Relaxed point defects in Zr2TiO6 (P42/mnm)

Each is one defect in a periodic cell, named by the atoms that it adds and removes. Nearby atoms may have rearranged, and its site needn't be the most stable one. Unless it was free, the lattice is the bulk crystal's, which may come from another functional.

Pr in place of one Zr atom (O48PrTi8Zr15, charge -1), loosely relaxed in r2SCAN:
72
Lattice="-9.5525 0 0 0 -9.5525 0 -4.7763 -4.7763 9.4725" pbc="T T T"
O -8.096 -8.143 0.022
Ti -9.552 -4.792 0.009
Ti -4.802 -4.762 0.015
O -8.164 -3.36 0.009
O -3.368 -3.392 0
O -6.202 -1.394 0.027
Ti -4.765 -0.006 0.007
O -1.039 -8.54 1.133
O -8.694 -0.885 1.424
O -5.606 -8.645 1.546
O -8.608 -5.717 1.469
O -0.902 -3.938 1.546
O -5.743 -3.828 1.463
O -3.834 -0.943 1.469
Zr -7.076 -7.175 1.584
Zr -2.485 -7.092 1.57
O -3.923 -5.654 1.551
Zr -2.372 -2.468 1.582
Zr -7.257 -2.313 1.608
O -6.235 -11.053 3.249
Zr -4.692 -9.648 3.169
Pr -9.875 -9.223 3.17
O -3.12 -8.222 3.241
O -10.89 -6.447 3.236
Zr -9.468 -4.872 3.168
Zr -4.91 -4.644 3.17
O -3.365 -3.287 3.244
O -11.095 -11.162 3.262
O -7.937 -8.017 3.257
O -6.272 -6.187 3.257
O -8.058 -3.332 3.255
O -3.803 -5.759 4.623
O -5.681 -8.575 4.68
Ti -7.109 -7.202 4.731
O -10.534 -3.875 4.679
Ti -11.91 -2.447 4.731
Ti -7.249 -11.863 4.755
O -8.56 -10.559 4.78
O -3.778 -10.551 4.817
Ti -2.428 -7.13 4.81
O -8.563 -5.782 4.817
O -5.766 -3.794 4.824
O -10.655 -8.467 5.181
O -10.976 -11.115 6.23
O -6.29 -10.987 6.246
O -8.006 -8.144 6.22
O -3.256 -3.366 6.241
Zr -4.802 -9.528 6.333
O -3.42 -7.973 6.278
O -6.202 -6.309 6.255
O -11.134 -6.139 6.268
Zr -9.578 -4.75 6.334
Zr -4.734 -4.837 6.295
O -8.12 -3.268 6.253
Zr -9.496 -9.631 6.386
O -5.674 -13.424 7.881
Zr -11.974 -11.975 7.881
Zr -7.115 -11.978 7.886
Zr -11.93 -7.167 7.908
Zr -7.169 -7.171 7.88
O -10.466 -13.433 8.013
O -13.419 -10.469 7.968
O -5.691 -8.659 8.013
O -10.458 -8.643 8.012
O -13.405 -5.695 7.976
O -8.656 -5.706 7.968
O -8.63 -10.472 8.052
O -8.195 -12.895 9.449
O -10.948 -10.969 9.449
O -6.217 -10.918 9.471
O -6.193 -6.24 9.466
Ti -4.779 -4.804 9.453

Pr in place of one Zr atom (O48PrTi8Zr15, charge +1), loosely relaxed in r2SCAN:
72
Lattice="-9.5525 0 0 0 -9.5525 0 -4.7763 -4.7763 9.4725" pbc="T T T"
O -1.417 -6.207 0.042
Ti -4.694 -4.724 0.019
Ti -4.847 -0.052 0.041
O -3.371 -3.328 0.137
O -6.174 -1.451 0.08
O -8.099 -8.052 0.209
O -8.662 -1.097 1.214
O -0.968 -8.742 1.408
O -3.874 -5.758 1.443
O -0.921 -3.775 1.39
O -5.745 -8.596 1.513
Zr -7.002 -6.822 1.515
O -8.619 -5.521 1.482
O -5.743 -4.022 1.55
O -3.877 -0.863 1.521
Zr -2.415 -7.301 1.575
Zr -7.228 -2.578 1.556
Zr -2.28 -2.184 1.6
Zr -4.859 -9.555 3.126
Zr -9.784 -4.655 3.059
O -6.497 -10.911 3.194
Pr -9.105 -9.544 3.166
O -11.1 -6.248 3.201
Zr -4.561 -4.811 3.174
O -3.152 -3.312 3.183
O -10.93 -11.055 3.299
O -3.363 -8.089 3.261
O -6.045 -6.365 3.291
O -8.171 -3.3 3.281
O -8.379 -7.3 3.51
O -8.511 -6.028 4.262
O -3.805 -10.554 4.648
O -5.71 -3.799 4.606
Ti -11.894 -11.85 4.736
Ti -11.902 -7.255 4.737
O -10.594 -8.577 4.812
O -5.795 -8.643 4.778
O -3.791 -5.753 4.827
O -10.488 -3.821 4.803
Ti -7.175 -2.438 4.759
Ti -6.865 -7.129 4.869
O -8.517 -10.681 5.093
O -6.16 -11.141 6.214
O -8.075 -8.025 6.155
O -10.964 -6.29 6.189
O -7.966 -3.51 6.244
O -3.318 -3.253 6.17
O -11.095 -11.018 6.298
Zr -4.708 -9.644 6.333
O -3.313 -8.096 6.259
O -6.307 -6.17 6.326
Zr -4.802 -4.676 6.293
Zr -9.64 -9.538 6.38
Zr -9.619 -4.753 6.415
Zr -12.084 -12.064 7.914
Zr -7.166 -11.936 7.876
O -5.748 -8.71 7.915
Zr -7.289 -7.275 7.918
Zr -11.957 -7.102 7.87
O -13.322 -5.552 7.9
O -10.529 -13.478 7.967
O -5.599 -13.313 7.983
O -13.473 -10.528 7.995
O -8.574 -10.383 8.005
O -10.378 -8.543 8.036
O -8.736 -5.75 8.024
O -10.956 -10.934 9.315
O -12.918 -8.183 9.338
O -6.221 -6.173 9.323
O -8.183 -12.942 9.404
Ti -4.836 -9.58 9.427
Ti -4.802 -4.797 9.452
